Relaxed surfaces of Zr3N2 (R-3c)

Miller indices refer to the conventional cell with roughly a = 5.7 Å, c = 15.7 Å. A slab's termination, or an adsorbate's site, needn't be the most stable one. Unless it was free, the lattice is the bulk crystal's, which may come from another functional.

A (01-12) slab (12 N and 18 Zr atoms), relaxed in r2SCAN:
30
Lattice="5.6464 0 0 0 6.1691 0 0 0 26.0031" pbc="T T F"
Zr 3.867 1.601 7.662
Zr 4.603 4.686 7.662
N 0.025 2.637 8.06
N 2.799 5.721 8.06
Zr 0.971 0.736 8.783
Zr 1.852 3.82 8.783
N 2.813 1.919 9.55
N 0.01 5.004 9.55
Zr 4.716 3.002 10.242
Zr 3.753 6.087 10.242
Zr 1.911 2.083 11.638
Zr 0.912 5.168 11.638
N 2.806 0.067 12.274
N 0.017 3.152 12.274
Zr 4.66 1.251 13.002
Zr 3.81 4.336 13.002
N 2.806 2.436 13.729
N 0.017 5.52 13.729
Zr 1.911 0.419 14.365
Zr 0.912 3.504 14.365
Zr 3.753 2.585 15.761
Zr 4.716 5.67 15.761
N 2.813 0.584 16.453
N 0.01 3.668 16.453
Zr 0.971 1.767 17.22
Zr 1.852 4.852 17.22
N 2.799 2.951 17.943
N 0.025 6.035 17.943
Zr 3.867 0.902 18.341
Zr 4.603 3.986 18.341

A (11-23) slab (20 N and 30 Zr atoms), relaxed in r2SCAN:
50
Lattice="6.1691 0 0 2.584 9.4323 0 0 0 27.3489" pbc="T T F"
N 7.49 6.498 8.026
N 2.674 2.657 8.529
Zr 3.723 0.772 8.589
Zr 5.608 6.94 8.581
N 4.564 8.944 8.602
Zr 4.663 3.722 8.671
Zr 0.788 1.497 8.941
Zr 2.629 7.828 8.891
Zr 1.627 4.609 8.951
N 5.737 5.17 9.883
N 5.008 2.03 9.963
Zr 2.954 2.558 11.002
Zr 3.826 5.739 10.993
Zr 4.693 8.822 11.02
N 2.644 7.714 11.087
N 1.914 4.577 11.21
Zr 5.17 0.268 11.4
Zr 6.077 3.454 11.403
Zr 6.902 6.524 11.406
N 3.15 0.82 12.39
N 5.01 7.068 12.481
Zr 2.992 7.628 13.405
Zr 1.25 1.388 13.495
Zr 2.076 4.452 13.49
N 5.521 0.181 13.693
N 6.236 3.358 13.656
Zr 4.338 2.152 13.854
Zr 5.179 5.343 13.944
Zr 6.095 8.519 13.859
N 3.162 5.904 14.868
N 2.437 2.72 14.959
Zr 5.68 0.085 15.946
Zr 6.586 3.271 15.949
Zr 7.438 6.448 15.943
N 6.257 8.395 16.138
Zr 2.633 0.982 16.346
Zr 3.478 4.15 16.329
N 5.527 5.257 16.262
Zr 4.345 7.232 16.356
N 0.579 1.509 17.386
N 2.434 7.802 17.466
Zr 4.799 2.043 18.408
Zr 6.545 8.362 18.398
Zr 5.542 5.144 18.458
N 3.607 4.028 18.747
Zr 3.508 9.25 18.678
N 2.914 0.883 18.82
Zr 1.865 2.768 18.76
Zr 2.564 6.032 18.768
N 6.851 6.474 19.323

A (10-14) slab (16 N and 24 Zr atoms), relaxed in r2SCAN with the first 14 atoms held:
40
Lattice="5.6464 0 0 0 8.363 0 0 0 26.2535" pbc="T T F"
N 2.823 1.959 11.646
Zr 1.905 4.069 11.558
N 2.823 6.14 11.646
Zr 3.741 8.251 11.558
N 0 3.331 12.541
N 0 7.512 12.541
Zr 0.918 1.22 12.629
Zr 4.728 5.402 12.629
Zr 3.81 2.46 13.625
Zr 1.836 6.641 13.625
Zr 0.918 3.7 14.621
Zr 4.728 7.881 14.621
N 0 1.589 14.709
N 0 5.771 14.709
Zr 3.884 3.09 7.703
Zr 1.763 7.271 7.703
N 5.644 2.369 8.505
N 0.002 6.551 8.505
Zr 4.771 0.253 8.667
Zr 0.875 4.434 8.667
N 2.815 3.693 9.429
N 2.831 7.875 9.429
Zr 1.911 1.578 9.524
Zr 3.735 5.759 9.524
Zr 4.642 2.845 10.619
Zr 1.004 7.026 10.619
N 2.82 2.939 15.596
N 2.826 7.12 15.596
Zr 1.864 0.839 15.679
Zr 3.782 5.02 15.679
Zr 4.634 2.093 16.723
Zr 1.012 6.275 16.723
Zr 1.952 3.328 17.637
Zr 3.694 7.509 17.637
N 2.738 1.219 17.841
N 2.908 5.401 17.841
Zr 0.827 0.578 18.594
N 0.156 2.706 18.589
Zr 4.819 4.76 18.594
N 5.49 6.888 18.589

A (10-10) slab (28 N and 42 Zr atoms), relaxed in r2SCAN:
70
Lattice="5.6464 0 0 0 15.7123 0 0 0 24.8591" pbc="T T F"
Zr 1.506 1.219 7.535
Zr 4.14 9.075 7.535
N 0.16 2.829 7.625
Zr 4.037 3.896 7.573
N 5.486 10.685 7.625
Zr 1.609 11.752 7.573
Zr 1.827 6.674 7.699
Zr 3.819 14.53 7.699
N 0.072 7.777 7.795
N 5.575 15.633 7.795
N 2.845 5.135 9.024
N 2.802 12.991 9.024
N 2.743 0.087 9.081
Zr 4.587 1.43 9.126
N 2.903 7.943 9.081
Zr 1.06 9.286 9.126
Zr 4.701 6.472 9.19
Zr 0.945 14.328 9.19
Zr 0.975 3.947 9.266
Zr 4.672 11.803 9.266
Zr 1.878 1.309 10.838
N 5.641 2.548 10.822
Zr 3.82 3.933 10.774
N 0.036 5.326 10.828
Zr 1.952 6.568 10.785
Zr 3.768 9.165 10.838
N 0.005 10.405 10.822
Zr 1.826 11.789 10.774
N 5.61 13.182 10.828
Zr 3.695 14.424 10.785
Zr 4.645 1.309 12.43
N 2.803 2.698 12.423
Zr 0.913 3.93 12.406
N 2.844 7.777 12.436
Zr 1.001 9.165 12.43
N 2.844 10.554 12.423
Zr 4.734 11.786 12.406
N 2.803 15.633 12.436
Zr 4.734 6.545 12.453
Zr 0.913 14.401 12.453
N 5.641 0.07 14.037
Zr 1.878 1.31 14.021
N 5.61 5.149 14.031
N 0.005 7.926 14.037
Zr 3.768 9.166 14.021
N 0.036 13.005 14.031
Zr 3.695 3.907 14.074
Zr 1.826 6.542 14.085
Zr 1.952 11.763 14.074
Zr 3.82 14.398 14.085
Zr 4.672 6.528 15.593
Zr 0.975 14.384 15.593
Zr 4.587 1.189 15.733
Zr 0.945 4.003 15.669
Zr 1.06 9.045 15.733
Zr 4.701 11.859 15.669
N 2.743 2.531 15.779
N 2.802 5.34 15.835
N 2.903 10.388 15.779
N 2.845 13.196 15.835
N 5.575 2.698 17.064
N 0.072 10.554 17.064
Zr 3.819 3.801 17.16
N 5.486 7.646 17.234
Zr 1.827 11.657 17.16
N 0.16 15.502 17.234
Zr 1.506 1.4 17.324
Zr 1.609 6.579 17.287
Zr 4.14 9.256 17.324
Zr 4.037 14.435 17.287

A (11-20) slab (16 N and 24 Zr atoms), relaxed in r2SCAN:
40
Lattice="6.1691 0 0 1.0012 8.3028 0 0 0 25.4433" pbc="T T F"
Zr 0.971 0.751 7.766
Zr 5.698 3.4 7.766
Zr 3.835 6.227 7.758
N 5.238 1.315 8.418
N 1.432 2.836 8.418
N 5.716 5.423 8.427
N 1.955 7.032 8.427
Zr 1.627 4.92 9.35
Zr 6.044 7.534 9.35
Zr 3.335 2.076 9.48
Zr 0.25 2.076 10.418
Zr 4.648 4.873 10.399
Zr 3.023 7.581 10.399
N 2.171 1.341 11.301
N 4.498 2.81 11.301
N 2.641 5.494 11.315
N 5.03 6.961 11.315
Zr 4.198 0.722 12.222
Zr 2.471 3.43 12.222
Zr 0.751 6.227 12.269
Zr 1.114 0.722 13.221
Zr 5.556 3.43 13.221
Zr 3.835 6.227 13.174
N 5.256 1.341 14.142
N 1.414 2.81 14.142
N 5.725 5.494 14.128
N 1.946 6.961 14.128
Zr 3.335 2.076 15.026
Zr 1.563 4.873 15.044
Zr 6.108 7.581 15.044
Zr 0.25 2.076 15.963
Zr 4.711 4.92 16.093
Zr 2.96 7.534 16.093
N 2.153 1.315 17.025
N 4.517 2.836 17.025
N 2.632 5.423 17.016
N 5.039 7.032 17.016
Zr 4.056 0.751 17.677
Zr 2.614 3.4 17.677
Zr 0.751 6.227 17.685

A (11-26) slab (24 N and 36 Zr atoms), relaxed in r2SCAN:
60
Lattice="8.363 0 0 -3.8122 9.0062 0 0 0 25.2708" pbc="T T F"
N 5.768 0.65 7.626
Zr 1.142 7.523 7.629
Zr 3.593 1.361 7.684
Zr 2.658 4.726 7.696
N 3.427 6.74 7.793
N 1.486 0.641 7.93
N -0.787 6.693 8.016
Zr 4.009 8.856 8.112
Zr 5.535 5.939 8.223
Zr 6.504 2.672 8.256
Zr 1.185 2.245 9.366
Zr -0.08 5.229 9.47
Zr -1.359 8.27 9.464
N 6.166 4.368 9.61
N 7.488 1.397 9.74
N 1.986 4.385 9.676
N 3.316 1.398 9.827
Zr 4.098 3.545 10.048
Zr 5.38 0.468 10.073
Zr 2.857 6.495 10.118
Zr 7.006 3.001 11.33
Zr 5.778 5.939 11.335
Zr 4.42 8.961 11.387
N -1.876 8.061 11.642
N 2.331 8.059 11.626
N -0.487 5.092 11.74
N 3.706 5.098 11.738
Zr 1.598 4.205 11.941
Zr 2.828 1.155 11.991
Zr 0.257 7.219 12.014
Zr 5.771 0.643 13.257
Zr 4.43 3.656 13.33
Zr 3.199 6.707 13.28
N 2.322 2.763 13.533
N 6.515 2.769 13.531
N -0.116 8.808 13.644
N 4.091 8.806 13.629
Zr 0.25 1.922 13.936
Zr -0.979 4.861 13.94
Zr -2.205 7.907 13.884
Zr 3.171 1.366 15.153
Zr 1.929 4.317 15.223
Zr 0.648 7.394 15.197
N 2.712 6.463 15.444
N -1.46 6.465 15.531
N 4.042 3.477 15.595
N -0.139 3.494 15.661
Zr 6.108 2.632 15.801
Zr 3.574 8.598 15.807
Zr 4.843 5.616 15.905
Zr 0.492 1.923 17.048
Zr -0.476 5.189 17.014
Zr -1.794 8.012 17.159
N 6.815 1.169 17.254
N 4.542 7.221 17.34
N 2.601 1.121 17.478
Zr 4.886 0.338 17.642
Zr 3.37 3.135 17.575
Zr 2.434 6.5 17.587
N 0.26 7.212 17.645
